Relaxed crystal structures

Cs3Cd8Sn (I-4m2), relaxed in r2SCAN:
{"group": "I-4m2", "cell": {"a": 6.868, "c": 17.466}, "sites": [["Cs", "2a", 0, 0, 0], ["Cs", "4f", 0, 0.5, 0.1294], ["Cd", "8i", 0.2062, 0, 0.2152], ["Cd", "8i", 0.287, 0, 0.3818], ["Sn", "2b", 0, 0, 0.5]]}

CdSn2 (P6/mmm), relaxed in r2SCAN:
{"group": "P6/mmm", "cell": {"a": 5.496, "c": 3.056}, "sites": [["Cd", "1a", 0, 0, 0], ["Sn", "2c", "1/3", "2/3", 0]]}

Cd2SnBi3 (Imm2), relaxed in r2SCAN:
{"group": "Imm2", "cell": {"a": 14.462, "b": 4.335, "c": 7.152}, "sites": [["Sn", "2a", 0, 0, 0], ["Cd", "4c", 0.3358, 0, 0.005], ["Bi", "2b", 0, 0.5, 0.2704], ["Bi", "4c", 0.3311, 0.5, 0.2794]]}

Cd4SnBi7 (P2), relaxed in r2SCAN:
{"group": "P2", "cell": {"a": 7.763, "b": 9.891, "c": 5.157, "beta": 88.28}, "sites": [["Sn", "1a", 0, 0.036, 0], ["Bi", "1b", 0, 0.3802, 0.5], ["Bi", "1c", 0.5, 0.8864, 0], ["Bi", "1d", 0.5, 0.5208, 0.5], ["Bi", "2e", 0.2695, 0.1884, 0.7102], ["Bi", "2e", 0.2337, 0.6928, 0.7901], ["Cd", "2e", 0.8082, -0.1007, 0.6102], ["Cd", "2e", 0.7193, 0.4078, 0.9136]]}

CdBi2 (I4122), relaxed in r2SCAN:
{"group": "I4_122", "cell": {"a": 8.946, "c": 5.247}, "sites": [["Cd", "4a", 0, 0, 0], ["Bi", "8f", 0.4652, 0.25, 0.125]]}

CdSnBi (R-3m), relaxed in r2SCAN:
{"group": "R-3m", "cell": {"a": 4.921, "c": 31.132}, "sites": [["Cd", "6c", 0, 0, 0.1162], ["Bi", "6c", 0, 0, 0.2263], ["Sn", "6c", 0, 0, 0.3205]]}

Cd4SnBi4 (I-4), relaxed in r2SCAN:
{"group": "I-4", "cell": {"a": 10.948, "c": 6.422}, "sites": [["Sn", "2a", 0, 0, 0], ["Bi", "8g", 0.0672, 0.2309, 0.7985], ["Cd", "8g", 0.2771, 0.3665, 0.9895]]}

Cd2SnBi2 (P-3m1), relaxed in r2SCAN:
{"group": "P-3m1", "cell": {"a": 4.959, "c": 17.07}, "sites": [["Bi", "2c", 0, 0, 0.0888], ["Cd", "2d", "1/3", "2/3", 0.1071], ["Cd", "2c", 0, 0, 0.2948], ["Bi", "2d", "1/3", "2/3", 0.3047], ["Sn", "2d", "1/3", "2/3", 0.4774]]}

CdBi (R-3m), relaxed in r2SCAN:
{"group": "R-3m", "cell": {"a": 5.011, "c": 20.084}, "sites": [["Bi", "6c", 0, 0, 0.0761], ["Cd", "6c", 0, 0, 0.2469]]}

CdSnBi (C2/m), relaxed in r2SCAN:
{"group": "C2/m", "cell": {"a": 8.492, "b": 4.917, "c": 10.431, "beta": 102.09}, "sites": [["Cd", "4i", 0.9373, 0, 0.132], ["Bi", "4i", 0.2834, 0, 0.1736], ["Sn", "4i", 0.3231, 0, 0.46]]}

Cd2SnBi3 (C2/m), relaxed in r2SCAN:
{"group": "C2/m", "cell": {"a": 8.437, "b": 4.901, "c": 21.826, "beta": 95.06}, "sites": [["Cd", "4i", 0.9207, 0, 0.0635], ["Bi", "4i", 0.2606, 0, 0.0804], ["Sn", "4i", 0.2588, 0, 0.2148], ["Bi", "4i", 0.605, 0, 0.2676], ["Cd", "4i", 0.6431, 0, 0.4068], ["Bi", "4i", 0.9831, 0, 0.4317]]}
